Relaxed point defects in TaSc3N4 (Pm-3m)

Each is one defect in a periodic cell, named by the atoms that it adds and removes. Nearby atoms may have rearranged, and its site needn't be the most stable one. Unless it was free, the lattice is the bulk crystal's, which may come from another functional.

One N vacancy (N35Sc27Ta9), relaxed in r2SCAN:
71
Lattice="0 -4.4426 -8.8852 -8.8852 0 4.4426 -4.4426 8.8852 0" pbc="T T T"
Sc -4.446 -2.226 -6.664
N -2.221 -2.214 -6.668
N -4.443 0 -6.664
Sc -2.209 0 -6.659
N -6.664 2.214 -6.66
Sc -4.439 2.226 -6.664
Sc -6.664 4.443 -6.664
N -4.445 4.445 -6.683
N -8.883 4.441 -6.645
Ta -4.433 -0.029 -4.466
Ta -4.456 4.462 -4.472
N -8.893 -2.235 -4.445
Sc -6.67 -2.188 -4.443
N -4.433 -2.229 -4.445
Sc -2.216 -2.21 -4.445
Ta -8.885 0 -4.443
N -6.64 -0.019 -4.438
N -2.243 0.006 -4.446
Sc -11.1 2.188 -4.442
N -8.877 2.235 -4.44
Sc -6.664 2.202 -4.442
N -4.435 2.226 -4.442
N -6.621 4.438 -4.438
Ta -8.745 4.451 -4.449
Sc -8.882 -2.221 -2.23
N -6.663 -2.224 -2.226
Sc -4.444 -2.225 -2.226
N -8.883 0.002 -2.234
Sc -6.669 -0.002 -2.206
N -4.447 0 -2.231
Sc -2.222 -0.002 -2.234
N -11.104 2.226 -2.226
Sc -8.884 2.225 -2.225
N -6.657 2.216 -2.218
Sc -4.443 2.221 -2.221
N -2.228 2.227 -2.225
Sc -11.095 4.444 -2.191
N -8.874 4.441 -2.24
Sc -6.663 4.444 -2.208
N -4.438 4.443 -2.212
N -6.664 6.664 -2.221
Sc -4.441 6.668 -2.216
Ta -8.895 -0.007 0.007
N -6.644 0 0.015
Ta -4.429 -0.02 0.029
N -2.265 0.005 -0.005
Ta -0.141 -0.008 0.007
Sc -11.096 2.221 -0.003
N -8.885 2.221 0
Sc -6.674 2.222 0.003
N -4.45 2.217 0
Sc -2.221 2.241 0
N -11.127 4.443 -0.015
Ta -8.875 4.45 -0.007
N -6.643 4.436 0.003
Ta -4.452 4.472 0.023
N -2.245 4.461 -0.005
N -13.322 6.663 -0.001
Sc -11.107 6.664 0
N -8.891 6.664 0.001
Sc -6.669 6.653 0.003
N -4.453 6.672 0.002
N -8.897 0.002 2.24
Sc -6.676 -0.002 2.191
Sc -8.886 2.217 2.225
N -6.666 2.217 2.226
Sc -11.102 4.444 2.206
N -8.888 4.44 2.234
Sc -6.677 4.443 2.216
N -11.108 6.666 2.226
Sc -8.888 6.664 2.23
